Relaxed point defects in InAl4N5 (Cmc21)

Each is one defect in a periodic cell, named by the atoms that it adds and removes. Nearby atoms may have rearranged, and its site needn't be the most stable one. Unless it was free, the lattice is the bulk crystal's, which may come from another functional.

N in place of one In atom (Al32In7N41, charge +1, atomic moments summing to 0.7 μB), loosely relaxed in r2SCAN:
80
Lattice="-8.021 -2.7528 5.1072 8.021 2.7528 5.1072 -8.021 8.2585 0" pbc="T T T"
N -0.009 1.421 1.574
N -3.208 1.872 1.93
N -4.805 4.626 1.923
N -1.852 4.668 1.897
N -9.867 7.35 1.925
N -6.23 7.358 1.915
N -3.219 7.396 1.949
In 0.021 3.724 2.216
N -8.027 4.356 2.169
Al -4.779 0.929 2.548
Al -1.746 0.852 2.485
Al 1.73 0.856 2.486
Al -6.311 3.652 2.563
Al -3.271 3.682 2.574
Al -11.354 6.408 2.582
In -8.041 6.444 2.599
Al -4.749 6.415 2.579
Al -1.707 6.401 2.582
N -1.772 0.87 4.371
N 1.771 0.887 4.376
N -9.902 3.666 4.444
N -6.162 3.659 4.44
N -4.811 0.916 4.476
N -3.199 3.64 4.493
N 3.361 3.647 4.504
N -12.887 3.691 4.488
N 0.045 3.888 4.496
N -11.377 6.439 4.516
N -4.825 6.435 4.501
N -1.829 6.354 4.459
N 1.846 6.352 4.456
N -3.201 9.188 4.496
N -6.732 -1.827 4.656
N -0.022 9.28 4.696
N -8.008 1.329 4.82
N -8.064 6.636 4.759
Al -3.236 1.843 5.104
Al 3.257 1.839 5.118
Al -9.729 1.915 5.121
Al -6.291 1.92 5.128
In -0.006 1.851 5.078
In -8.026 4.462 5.076
Al -11.34 4.624 5.134
Al -4.73 4.624 5.122
Al -1.656 4.588 5.083
Al 1.738 4.592 5.084
In 0.009 7.189 5.106
Al -9.769 7.389 5.138
Al -6.352 7.391 5.133
Al -3.267 7.353 5.12
Al 3.275 7.358 5.11
Al -4.872 -0.828 5.164
Al -14.44 4.515 5.171
Al 4.858 4.674 5.156
Al -1.645 10.018 5.179
N -8.029 -1.51 5.28
N -4.826 -0.871 7.045
N -6.12 1.918 7.012
N -4.796 4.643 7.046
N -1.764 4.649 6.98
N 1.792 4.646 6.98
N -3.234 7.381 7.039
N -6.246 7.46 7.048
N -3.132 1.856 7.076
N 3.138 1.852 7.084
N -9.838 7.462 7.053
N -0.004 1.711 7.193
N -8.015 4.337 7.252
Al -3.234 3.693 7.645
In -8.038 6.442 7.622
Al -4.694 0.934 7.683
Al -1.583 0.948 7.708
Al 1.572 0.943 7.705
Al -6.297 3.654 7.687
Al -11.289 6.442 7.676
Al -4.776 6.445 7.666
Al -1.722 6.403 7.67
In 0.008 3.761 7.834
N -3.182 3.668 9.571
N -1.302 0.919 9.764

N in place of one In atom (Al32In7N41, charge -1, atomic moments summing to 0.7 μB), loosely relaxed in r2SCAN:
80
Lattice="-8.021 -2.7528 5.1072 8.021 2.7528 5.1072 -8.021 8.2585 0" pbc="T T T"
N -3.215 1.883 1.913
N -4.835 4.627 1.924
N -1.859 4.674 1.885
N -9.87 7.404 1.909
N -6.227 7.4 1.921
N -3.239 7.387 1.944
N -8.046 4.367 2.184
In -0.004 3.673 2.276
N 0.002 1.591 2.403
Al -1.701 0.916 2.544
Al -4.756 0.963 2.547
Al -3.276 3.674 2.55
Al 1.68 0.915 2.598
Al -6.337 3.643 2.584
Al -11.322 6.432 2.559
Al -4.759 6.415 2.579
Al -1.724 6.393 2.576
In -8.078 6.492 2.561
N -6.796 -2.242 4.334
N -6.286 -1.167 4.393
N -1.886 0.823 4.451
N 1.863 0.829 4.507
N -4.765 1.018 4.477
N -9.914 3.648 4.461
N -12.891 3.658 4.491
N -6.186 3.66 4.456
N -3.201 3.675 4.476
N 3.199 3.66 4.498
N -1.867 6.348 4.454
N -11.315 6.427 4.497
N -4.818 6.394 4.489
N 1.816 6.359 4.461
N -3.208 9.136 4.498
N -0.009 3.956 4.602
N -8.04 6.619 4.718
N -0.075 9.237 4.745
N -8.016 1.311 4.759
In -0.038 1.834 4.856
Al -9.735 1.869 5.116
Al -6.317 1.906 5.121
Al -3.238 1.904 5.119
Al 3.299 1.863 5.089
In -8.046 4.463 5.082
Al -11.347 4.621 5.138
Al -4.739 4.606 5.121
Al -1.68 4.6 5.117
Al 1.669 4.594 5.123
Al 4.827 4.582 5.09
In -0.041 7.148 5.117
Al -6.333 7.337 5.107
Al 3.271 7.318 5.114
Al -9.723 7.372 5.132
Al -3.288 7.353 5.121
Al -1.701 10.158 5.122
Al -4.592 -0.665 5.218
Al -14.461 4.341 5.228
N -6.174 1.924 7.002
N -3.206 1.886 7.035
N 3.19 1.882 7.036
N -4.822 4.632 7.047
N 1.779 4.647 7.018
N -1.806 4.65 7.011
N -9.842 7.398 7.002
N -6.236 7.397 7.006
N -4.809 -0.861 7.064
N -0.058 1.645 7.078
N -3.239 7.378 7.051
Al 1.599 0.949 7.325
N -8.039 4.36 7.261
Al -1.685 0.913 7.709
Al -4.741 0.963 7.704
Al -6.331 3.645 7.687
Al -3.262 3.678 7.664
Al -11.284 6.432 7.701
Al -4.773 6.424 7.665
Al -1.728 6.39 7.695
In -8.057 6.47 7.669
In -0.014 3.662 7.785
N -1.843 0.809 9.524
N -3.218 3.655 9.579

N in place of one In atom (Al32In7N41, charge -3, atomic moments summing to 0.7 μB), loosely relaxed in r2SCAN:
80
Lattice="-8.021 -2.7528 5.1072 8.021 2.7528 5.1072 -8.021 8.2585 0" pbc="T T T"
N -3.225 1.876 1.911
N -4.845 4.604 1.925
N -1.898 4.684 1.904
N -9.868 7.395 1.894
N -6.233 7.385 1.912
N -3.244 7.374 1.94
In -0.018 3.649 2.201
N -8.043 4.368 2.173
N -0.009 1.574 2.385
Al -4.766 0.928 2.548
Al -1.706 0.904 2.545
Al 1.679 0.904 2.564
Al -6.347 3.613 2.578
Al -3.288 3.661 2.568
Al -11.324 6.427 2.566
Al -4.774 6.405 2.561
Al -1.726 6.393 2.593
In -8.067 6.496 2.551
N -6.176 -2.071 4.327
N -1.856 0.82 4.444
N -6.16 3.649 4.446
N -9.948 3.679 4.441
N -6.663 -0.744 4.499
N 1.865 0.809 4.455
N -4.743 0.994 4.455
N -12.886 3.635 4.491
N 3.185 3.644 4.495
N -3.188 3.659 4.495
N -11.298 6.433 4.489
N -4.806 6.386 4.476
N -1.836 6.356 4.478
N 1.795 6.351 4.47
N -3.207 9.138 4.486
N -0.007 3.937 4.554
N -8.049 6.601 4.714
N -0.032 9.347 4.702
N -8.069 1.528 4.841
In -0.008 1.816 4.898
Al -4.842 -0.81 5.122
Al 3.273 1.838 5.105
Al -9.805 1.928 5.132
Al -6.287 1.874 5.125
Al -3.233 1.855 5.117
In -8.044 4.411 5.072
Al -11.37 4.644 5.117
Al -4.727 4.599 5.119
Al -1.651 4.584 5.135
Al 1.649 4.574 5.126
Al 4.8 4.58 5.086
Al -6.336 7.336 5.105
In -0.021 7.25 5.107
Al 3.243 7.33 5.113
Al -9.756 7.362 5.129
Al -3.282 7.354 5.116
Al -1.695 10.183 5.106
Al -14.409 4.564 5.154
N -4.821 -0.885 7.04
N -6.164 1.914 7.005
N -3.211 1.865 7.033
N 3.192 1.864 7.024
N -4.811 4.618 7.046
N -1.761 4.607 7.035
N 1.747 4.609 7.028
N -9.855 7.378 7.003
N -6.219 7.362 6.969
N -3.233 7.361 7.037
N -0.039 1.551 7.08
N -8.037 4.348 7.263
Al 1.638 0.893 7.588
In -8.038 6.485 7.628
Al -4.747 0.923 7.685
Al -1.689 0.89 7.701
Al -6.326 3.627 7.692
Al -3.25 3.659 7.659
Al -11.308 6.426 7.678
Al -4.775 6.418 7.672
Al -1.717 6.369 7.683
In 0.044 3.5 7.97
N -1.869 0.832 9.515
N -3.243 3.658 9.58

Al in place of one N atom (Al33In8N39, charge +2), loosely relaxed in r2SCAN:
80
Lattice="-8.021 -2.7528 5.1072 8.021 2.7528 5.1072 -8.021 8.2585 0" pbc="T T T"
Al -8.015 8.017 1.157
N -3.219 1.894 1.904
N -4.824 4.642 1.924
N -1.792 4.671 1.901
N -6.352 7.433 1.865
N -3.249 7.374 1.904
N -9.671 7.45 1.865
N -8.015 4.263 2.108
Al -3.254 3.706 2.55
Al -11.251 6.432 2.539
Al -4.773 6.422 2.543
Al -4.748 0.926 2.554
Al -1.775 1.019 2.64
Al 1.767 1 2.617
Al -6.286 3.616 2.573
In -0.021 3.555 2.6
Al -1.721 6.399 2.594
In -8.016 6.164 2.858
N -6.08 -1.906 4.356
N -12.736 3.606 4.441
N -3.296 9.115 4.435
N 1.785 0.85 4.463
N -4.801 0.899 4.468
N -1.815 0.851 4.48
N -9.796 3.603 4.457
N -6.215 3.597 4.454
N -3.217 3.658 4.465
N 3.175 3.653 4.46
N -11.168 6.403 4.452
N -4.842 6.399 4.459
N -1.842 6.388 4.462
N 1.823 6.39 4.47
N -8.019 1.145 4.662
N -0.017 3.981 4.827
N 0.006 9.517 4.761
In -8.001 -0.926 4.922
Al -14.163 4.601 4.916
N -8.012 6.605 4.868
Al -1.862 10.107 4.913
Al -4.707 -0.893 5.066
Al -9.72 1.837 5.131
Al -6.32 1.839 5.134
In -0.015 1.847 5.083
Al -3.289 1.87 5.11
Al 3.237 1.874 5.093
Al -11.232 4.595 5.092
Al -4.765 4.584 5.101
Al -1.734 4.637 5.139
Al 1.699 4.639 5.135
Al 4.72 4.603 5.082
Al -3.296 7.335 5.1
In -0.008 7.275 5.06
Al 3.292 7.331 5.114
In -8.003 4.406 5.235
Al -9.724 7.371 5.166
Al -6.301 7.365 5.16
N -4.807 -0.87 6.994
N -6.261 1.905 7.014
N -3.241 1.883 7.009
N 3.284 1.89 6.997
N -4.832 4.619 7.019
N -1.865 4.656 7.016
N 1.848 4.65 7.01
N -9.849 7.412 7.037
N -6.168 7.417 7.027
N -3.18 7.398 7.018
N 0.013 1.62 7.274
N -8.036 4.41 7.368
Al -4.784 0.948 7.648
Al -1.735 0.933 7.631
Al 1.757 0.931 7.621
In -0.009 3.787 7.565
Al -11.312 6.412 7.621
Al -4.708 6.406 7.625
In -8.006 6.539 7.602
Al -6.325 3.643 7.707
Al -3.295 3.668 7.663
Al -1.717 6.371 7.681
N -1.906 0.85 9.483
N -3.209 3.64 9.585

Al in place of one N atom (Al33In8N39, charge +4), relaxed in r2SCAN:
80
Lattice="-8.021 -2.7528 5.1072 8.021 2.7528 5.1072 -8.021 8.2585 0" pbc="T T T"
N -3.213 1.894 1.897
N -4.797 4.566 1.871
N -1.824 4.72 1.889
N -6.081 7.483 1.885
N -3.222 7.496 1.964
N -0.016 1.713 2.079
N -7.994 4.33 2.099
N -9.787 7.41 2.144
Al 1.592 0.987 2.432
Al -4.736 6.283 2.434
In -7.846 6.402 2.381
Al -1.695 1.041 2.51
Al -3.238 3.681 2.544
In 0.013 3.842 2.518
Al -11.332 6.392 2.481
Al -4.739 0.962 2.574
Al -6.305 3.623 2.551
Al -1.67 6.45 2.594
Al -4.322 8.506 3.383
N 1.993 0.849 4.321
Al -9.585 7.403 4.312
N -1.758 0.943 4.398
N -6.174 3.654 4.43
N 1.849 6.349 4.404
N -4.717 6.542 4.375
N -6.198 -1.883 4.457
N -4.775 0.925 4.486
N -12.835 3.63 4.48
N -9.793 3.625 4.468
N -3.182 3.662 4.461
N 3.237 3.656 4.485
N -1.778 6.357 4.465
N -7.94 6.657 4.576
N -7.992 1.178 4.683
N 0.04 3.884 4.686
N -11.169 6.432 4.673
N -3.223 9.118 4.741
N 0.003 9.418 4.762
In -8.023 -0.921 5.028
Al -4.805 -0.841 5.046
Al -11.288 4.506 5.039
In 0.055 7.257 5.018
In 0.062 1.791 5.063
Al -9.7 1.868 5.115
Al -6.29 1.899 5.115
Al -3.231 1.87 5.098
In -7.983 4.545 5.095
Al -14.316 4.625 5.085
Al -4.707 4.61 5.073
Al -1.664 4.597 5.116
Al 1.726 4.623 5.108
Al 4.755 4.627 5.098
Al 3.291 7.305 5.059
Al -6.301 7.366 5.113
Al 3.287 1.954 5.239
Al -1.683 10.111 5.205
Al -3.144 7.274 5.282
Al -10.895 6.598 6.628
N -3.165 1.835 7.022
N -6.155 1.904 6.994
N -4.785 4.64 6.985
N 1.837 4.645 6.988
N -1.793 4.656 6.991
N -6.245 7.405 6.992
N -4.649 -0.962 7.059
N 3.202 1.888 7.111
N -3.207 7.342 7.148
N 0.019 1.605 7.228
N -8.014 4.451 7.265
Al -6.292 3.68 7.639
Al -3.245 3.687 7.638
In 0.025 3.773 7.62
In -8.196 6.611 7.595
Al -4.707 0.927 7.686
Al 1.696 0.89 7.688
Al -1.664 1.018 7.74
Al -4.793 6.396 7.669
Al -1.656 6.38 7.702
N -1.81 0.826 9.588
N -3.172 3.649 9.554

Al in place of one N atom (Al33In8N39, charge +6), loosely relaxed in r2SCAN:
80
Lattice="-8.021 -2.7528 5.1072 8.021 2.7528 5.1072 -8.021 8.2585 0" pbc="T T T"
N -1.781 4.68 1.847
N -4.887 4.649 1.879
N -9.802 7.326 1.928
N -3.22 7.339 1.908
N -6.226 7.422 1.884
N -3.232 1.883 2.136
N -8.023 4.302 2.123
N -0.066 1.627 2.227
Al -4.846 0.881 2.268
Al -3.299 3.909 2.448
Al -1.671 0.782 2.539
Al -11.197 6.266 2.474
In -7.994 6.349 2.519
Al -6.328 3.638 2.599
In -0.046 3.755 2.594
Al -4.784 6.42 2.554
Al -1.683 6.38 2.561
Al -3.022 8.945 2.713
Al 1.352 0.667 2.767
Al -3.312 2.028 4.068
Al -4.765 -1.017 4.245
N -6.276 -1.945 4.416
N -9.841 3.578 4.423
N -3.224 3.777 4.355
N -11.21 6.316 4.402
N 1.824 6.279 4.413
N -1.805 6.353 4.429
N -1.941 0.803 4.509
N 1.776 0.853 4.52
N -6.173 3.541 4.472
N -12.856 3.622 4.465
N -4.828 6.381 4.458
N -3.223 9.125 4.53
N -4.692 0.823 4.621
N 6.22 3.593 4.65
N -0.047 3.853 4.736
N -7.995 6.598 4.702
N -0.02 9.373 4.657
N -7.986 1.108 4.752
N 3.197 3.637 4.777
Al -9.68 7.196 4.997
Al -9.701 1.848 5.102
In -8.016 4.431 5.058
Al -11.305 4.523 5.084
Al -14.348 4.58 5.097
Al -4.769 4.589 5.111
Al -1.722 4.615 5.127
In 0.002 7.241 5.062
Al -6.303 7.296 5.139
Al -3.277 7.254 5.113
Al 3.232 7.336 5.08
In -7.972 -0.97 5.171
Al -6.299 1.821 5.186
In -0.094 1.785 5.17
Al 3.255 1.775 5.165
Al 1.572 4.621 5.232
Al 4.807 4.635 5.249
Al -1.672 10.071 5.177
Al -3.258 0.583 5.961
N -2.139 -0.719 6.904
N -4.82 4.588 7.03
N -1.825 4.606 6.999
N -3.217 7.285 6.998
N -6.219 7.363 6.99
N -6.234 1.864 7.065
N 1.73 4.637 7.074
N 3.201 1.783 7.201
N -8.054 4.391 7.221
N -0.076 1.566 7.296
N -3.262 1.807 7.302
Al 1.57 0.797 7.642
Al -6.365 3.699 7.649
In -7.986 6.453 7.619
Al -3.27 3.713 7.685
In -0.058 3.711 7.713
Al -4.758 6.379 7.662
Al -1.707 6.351 7.659
Al -1.694 0.932 7.928
Al -4.855 1.471 8.146
N -3.218 3.613 9.632

Al in place of one N atom (Al33In8N39, charge -2), loosely relaxed in r2SCAN:
80
Lattice="-8.021 -2.7528 5.1072 8.021 2.7528 5.1072 -8.021 8.2585 0" pbc="T T T"
N -3.38 1.845 1.91
N -4.79 4.577 1.925
N -1.864 4.726 1.872
N -9.983 7.306 1.878
N -6.031 7.312 1.877
N -3.168 7.38 1.937
Al 0.008 1.52 2.115
N -8.03 4.464 2.191
Al -3.246 3.632 2.537
In -8.008 6.728 2.509
Al -4.873 0.922 2.566
Al -6.336 3.687 2.58
In -0.004 3.867 2.592
Al -4.657 6.34 2.566
Al -11.368 6.354 2.578
Al -1.681 6.429 2.569
Al -2.058 0.756 2.673
Al 2.076 0.768 2.67
N -6.142 -1.93 4.33
N -9.845 3.625 4.45
N -4.881 0.887 4.482
N -8.048 1.236 4.522
N -12.814 3.619 4.477
N -6.204 3.629 4.453
N -3.211 3.627 4.471
N 3.178 3.64 4.472
N -11.237 6.351 4.485
N -4.769 6.353 4.481
N -1.805 6.382 4.451
N 1.813 6.382 4.45
N -3.163 9.139 4.472
N -1.99 0.762 4.57
N 1.982 0.765 4.564
N -8.004 6.66 4.694
In -0.006 1.729 4.802
N -0.02 3.978 4.846
N 0.023 9.417 4.754
In -8.025 -0.922 4.867
Al -4.756 -0.925 5.097
Al -3.349 1.84 5.145
Al -9.717 1.864 5.1
Al -6.376 1.868 5.102
Al 3.331 1.852 5.142
In -8.026 4.544 5.051
Al -14.301 4.64 5.127
Al -11.293 4.576 5.127
Al -4.743 4.573 5.115
Al -1.736 4.633 5.135
Al 1.7 4.634 5.138
Al 4.745 4.574 5.088
Al -9.73 7.304 5.148
Al -6.281 7.305 5.147
In 0.003 7.288 5.142
Al 3.276 7.338 5.121
Al -3.264 7.353 5.112
Al -1.694 10.154 5.13
N -4.62 -0.883 7.022
N -3.244 1.894 7.036
N 3.193 1.884 7.038
N -6.176 1.977 6.975
N -4.812 4.626 7.033
N -1.887 4.706 7.004
N 1.774 4.704 7.006
N -3.241 7.345 7.028
N -9.749 7.363 7.006
N -6.193 7.358 7.009
N -0.013 1.602 7.132
N -8.007 4.381 7.245
In -0.05 3.741 7.464
Al -1.719 0.891 7.579
Al 1.689 0.885 7.584
Al -4.778 0.913 7.656
Al -6.309 3.679 7.672
Al -3.287 3.676 7.674
Al -11.172 6.419 7.676
Al -4.745 6.399 7.675
Al -1.704 6.443 7.685
In -7.978 6.483 7.693
N -1.886 0.827 9.435
N -3.214 3.637 9.591

Al in place of one N atom (Al33In8N39, charge -4), loosely relaxed in r2SCAN:
80
Lattice="-8.021 -2.7528 5.1072 8.021 2.7528 5.1072 -8.021 8.2585 0" pbc="T T T"
N -3.301 1.896 1.899
N -4.886 4.607 1.918
N -1.958 4.561 1.894
N -3.296 7.241 1.925
N -9.965 7.476 1.861
N -6.127 7.494 1.93
N -0.034 1.703 2.125
N -8.038 4.317 2.055
In -8.047 6.509 2.253
Al -1.746 0.97 2.451
In 0.014 3.918 2.484
Al -1.762 6.332 2.539
Al -4.779 0.928 2.57
Al 1.635 0.954 2.569
Al -3.365 3.646 2.568
Al -6.374 3.67 2.574
Al -4.805 6.38 2.561
Al -3.441 9.018 2.661
N -1.865 0.931 4.3
N -11.308 6.383 4.333
N -6.203 -1.889 4.438
N 1.743 0.92 4.433
N -9.829 3.634 4.438
N -6.245 3.643 4.447
N -1.842 6.347 4.433
N -7.947 6.67 4.372
N -4.828 0.904 4.486
N -3.234 3.639 4.481
N 3.235 3.613 4.48
N -12.795 3.661 4.504
N 1.905 6.256 4.477
N -4.822 6.369 4.465
N -3.342 9.09 4.602
N -0.009 3.893 4.692
Al -9.704 7.358 4.747
N -8.017 1.185 4.755
In 0.042 7.261 4.971
Al -6.336 7.395 5.049
Al -1.754 10.139 5.001
In -7.991 -0.951 5.093
Al -4.737 -0.915 5.1
In -0.091 1.746 5.131
Al -3.273 1.834 5.107
Al 3.2 1.838 5.145
Al -11.266 4.63 5.118
Al -4.778 4.586 5.102
Al -1.709 4.61 5.112
Al 1.713 4.56 5.133
Al 4.714 4.644 5.111
Al -3.299 7.298 5.14
Al 3.267 7.354 5.102
N -0.003 9.487 5.13
Al -9.729 1.899 5.155
Al -6.317 1.915 5.175
Al -14.295 4.644 5.181
In -8.088 4.681 5.218
N -6.006 7.553 6.874
N -4.86 -0.905 7.021
N -6.051 1.857 7.019
N -3.157 1.9 7.027
N 3.148 1.928 7.029
N -4.756 4.601 6.996
N -1.817 4.673 6.996
N 1.819 4.677 7.013
Al -9.431 7.061 7.037
N -3.182 7.34 7.029
N -8.042 3.658 7.083
N 0.05 1.803 7.306
Al -3.255 3.684 7.648
Al -3.347 9.171 7.554
Al -4.658 0.866 7.665
Al 1.68 0.925 7.66
Al -1.616 1.015 7.745
Al -6.294 3.651 7.695
In 0.007 3.859 7.691
Al -4.76 6.417 7.662
Al -1.689 6.425 7.673
In -7.459 6.152 7.918
N -1.824 0.967 9.633
N -3.202 3.679 9.562

Al in place of one N atom (Al33In8N39, charge +3, atomic moments summing to 0.6 μB), loosely relaxed in r2SCAN:
80
Lattice="-8.021 -2.7528 5.1072 8.021 2.7528 5.1072 -8.021 8.2585 0" pbc="T T T"
Al -8.02 8.026 1.156
N -3.241 1.891 1.909
N -4.827 4.642 1.915
N -1.799 4.66 1.896
N -9.669 7.445 1.861
N -6.364 7.442 1.86
N -3.248 7.372 1.904
N -8.016 4.272 2.101
In -0.012 3.616 2.543
Al -11.26 6.419 2.542
Al -4.767 6.415 2.542
Al -4.774 0.927 2.554
Al 1.84 0.949 2.635
Al -1.857 0.95 2.644
Al -6.291 3.62 2.561
Al -3.268 3.702 2.551
Al -1.721 6.398 2.591
In -8.012 6.164 2.869
N -6.135 -1.896 4.415
N -12.738 3.608 4.439
N -9.801 3.613 4.447
N -6.211 3.605 4.443
N -3.299 9.115 4.438
N -4.803 0.899 4.468
N -1.806 0.858 4.474
N 1.778 0.86 4.469
N 3.194 3.647 4.46
N -3.22 3.655 4.461
N -11.183 6.41 4.456
N -4.846 6.406 4.456
N -1.836 6.382 4.457
N 1.819 6.382 4.464
N -8.019 1.189 4.663
N -0.014 3.928 4.737
N 0.005 9.526 4.768
In -8.008 -0.866 4.902
Al -14.17 4.584 4.921
N -8.015 6.61 4.878
Al -1.858 10.088 4.917
Al -4.713 -0.888 5.08
In -0.016 1.825 5.124
Al -9.735 1.856 5.122
Al -6.306 1.858 5.126
Al -3.288 1.873 5.115
Al 3.239 1.873 5.107
Al -11.234 4.598 5.091
Al -4.764 4.59 5.097
Al -1.729 4.624 5.114
Al 1.7 4.626 5.109
Al 4.722 4.609 5.09
Al -3.293 7.329 5.098
In -0.007 7.278 5.058
Al 3.289 7.327 5.105
In -8.002 4.403 5.227
Al -9.726 7.371 5.175
Al -6.301 7.367 5.172
N -4.789 -0.872 7.003
N -6.242 1.9 7.008
N -3.226 1.878 7.019
N 3.273 1.884 7.016
N -4.826 4.618 7.015
N 1.828 4.649 6.987
N -1.852 4.655 6.992
N -6.168 7.425 7.044
N -3.18 7.394 7.013
N -9.84 7.419 7.051
N 0.014 1.635 7.303
N -8.033 4.4 7.361
Al 1.748 0.931 7.647
In -0.013 3.807 7.576
Al -11.294 6.408 7.625
Al -4.705 6.404 7.625
In -8.002 6.528 7.598
Al -4.766 0.944 7.651
Al -1.725 0.934 7.655
Al -6.317 3.648 7.702
Al -3.285 3.67 7.654
Al -1.716 6.373 7.668
N -1.859 0.856 9.536
N -3.205 3.639 9.578

Al in place of one N atom (Al33In8N39, charge +1, atomic moments summing to 0.5 μB), loosely relaxed in r2SCAN:
80
Lattice="-8.021 -2.7528 5.1072 8.021 2.7528 5.1072 -8.021 8.2585 0" pbc="T T T"
Al -8.014 8.018 1.22
N -9.719 7.401 1.827
N -6.305 7.384 1.825
N -3.171 1.873 1.915
N -4.808 4.627 1.923
N -1.795 4.689 1.888
N -3.242 7.377 1.905
N -8.011 4.272 2.116
Al -3.233 3.693 2.544
Al -11.261 6.43 2.532
Al -4.767 6.417 2.53
Al -4.722 0.924 2.554
Al 1.682 0.968 2.642
Al -6.28 3.617 2.571
In -0.017 3.55 2.567
Al -1.72 6.405 2.593
Al -1.683 0.991 2.652
In -8.017 6.185 2.872
N -6.103 -1.9 4.353
N -12.736 3.607 4.437
N -3.292 9.117 4.432
N -1.836 0.843 4.497
N 1.81 0.84 4.491
N -4.807 0.9 4.469
N -9.802 3.616 4.451
N -6.207 3.609 4.451
N -3.211 3.658 4.463
N 3.181 3.656 4.462
N -11.183 6.403 4.454
N -4.84 6.397 4.456
N -1.839 6.392 4.463
N 1.825 6.396 4.47
N -8.019 1.185 4.61
N -0.01 3.99 4.826
N 0.006 9.521 4.761
Al -14.171 4.606 4.925
N -8.017 6.598 4.892
Al -1.856 10.114 4.924
In -8.012 -0.884 5.028
In -0.014 1.838 5.039
Al -4.733 -0.897 5.074
Al -9.716 1.848 5.118
Al -6.323 1.848 5.121
Al -3.292 1.866 5.109
Al 3.244 1.873 5.097
Al -11.238 4.6 5.093
Al -4.756 4.588 5.099
Al -1.725 4.638 5.135
Al 1.705 4.642 5.132
Al 4.739 4.597 5.087
Al -3.296 7.341 5.098
In -0.005 7.292 5.067
Al 3.297 7.333 5.114
In -8.002 4.402 5.234
Al -9.737 7.37 5.174
Al -6.299 7.364 5.172
N -4.855 -0.886 7.009
N -6.254 1.923 7.002
N -3.248 1.881 7.01
N 3.273 1.889 7.001
N -4.829 4.622 7.017
N -1.864 4.656 7.011
N 1.87 4.653 7.005
N -9.871 7.412 7.041
N -6.173 7.414 7.038
N -3.187 7.389 7.016
N 0.006 1.617 7.229
N -8.034 4.414 7.369
In 0.003 3.771 7.542
Al -4.795 0.941 7.647
Al -1.73 0.938 7.629
Al 1.737 0.937 7.623
Al -11.34 6.415 7.627
Al -4.711 6.407 7.629
In -8.021 6.548 7.608
Al -6.324 3.649 7.706
Al -3.293 3.665 7.66
Al -1.714 6.372 7.676
N -1.896 0.855 9.472
N -3.206 3.64 9.584

Al in place of one N atom (Al33In8N39, charge +5, atomic moments summing to 0.3 μB), loosely relaxed in r2SCAN:
80
Lattice="-8.021 -2.7528 5.1072 8.021 2.7528 5.1072 -8.021 8.2585 0" pbc="T T T"
N -4.883 4.652 1.888
N -1.796 4.698 1.851
N -9.803 7.338 1.925
N -6.211 7.438 1.885
N -3.224 7.366 1.918
N -3.223 1.886 2.133
N -8.032 4.316 2.142
N -0.038 1.629 2.235
Al -4.839 0.888 2.273
Al -1.654 0.791 2.545
Al -3.299 3.896 2.456
Al -11.195 6.28 2.483
In -7.974 6.387 2.512
Al -6.333 3.643 2.597
In -0.061 3.768 2.584
Al -4.776 6.427 2.555
Al -1.692 6.407 2.571
Al 1.497 0.766 2.721
Al -3.307 2.01 4.099
Al -4.781 -1.016 4.264
N -6.291 -1.948 4.405
N -9.844 3.589 4.431
N -3.221 3.766 4.363
N -11.208 6.335 4.42
N 1.801 6.317 4.444
N -1.81 6.353 4.44
N -1.935 0.788 4.511
N 1.774 0.847 4.536
N -6.171 3.538 4.47
N -12.853 3.63 4.467
N -4.826 6.38 4.463
N -3.226 9.133 4.533
N -4.706 0.826 4.601
N -0.046 3.86 4.732
N -7.984 6.579 4.686
N -0.02 9.381 4.67
N -7.991 1.115 4.751
N 3.191 3.631 4.77
Al -9.65 7.196 5.001
In -0.086 1.783 5.148
Al -9.711 1.855 5.104
In -8.01 4.428 5.07
Al -11.307 4.532 5.098
Al -14.35 4.583 5.1
Al -4.768 4.586 5.117
Al -1.723 4.616 5.135
Al -6.31 7.297 5.134
Al -3.278 7.27 5.106
In -0.01 7.254 5.078
Al 3.229 7.343 5.086
In -7.98 -0.967 5.176
Al -6.298 1.823 5.196
Al 3.252 1.768 5.178
Al 1.586 4.635 5.208
Al 4.792 4.633 5.213
Al -1.679 10.074 5.169
Al -3.293 0.482 5.979
N -10.058 7.516 6.913
N -4.821 4.58 7.034
N -1.841 4.598 7.01
N -3.226 7.295 7.002
N -6.236 7.351 6.991
N -6.234 1.863 7.081
N 1.735 4.644 7.059
N 3.201 1.784 7.211
N -8.042 4.379 7.233
N -0.064 1.591 7.282
N -3.259 1.768 7.281
Al 1.566 0.791 7.633
In -8.025 6.451 7.623
Al -6.349 3.677 7.68
Al -3.291 3.67 7.689
In -0.056 3.723 7.705
Al -4.768 6.375 7.66
Al -1.717 6.353 7.666
Al -11.187 6.285 7.777
Al -1.672 0.93 7.902
Al -4.852 1.206 8.051
N -3.221 3.621 9.635
N -1.8 0.845 9.738
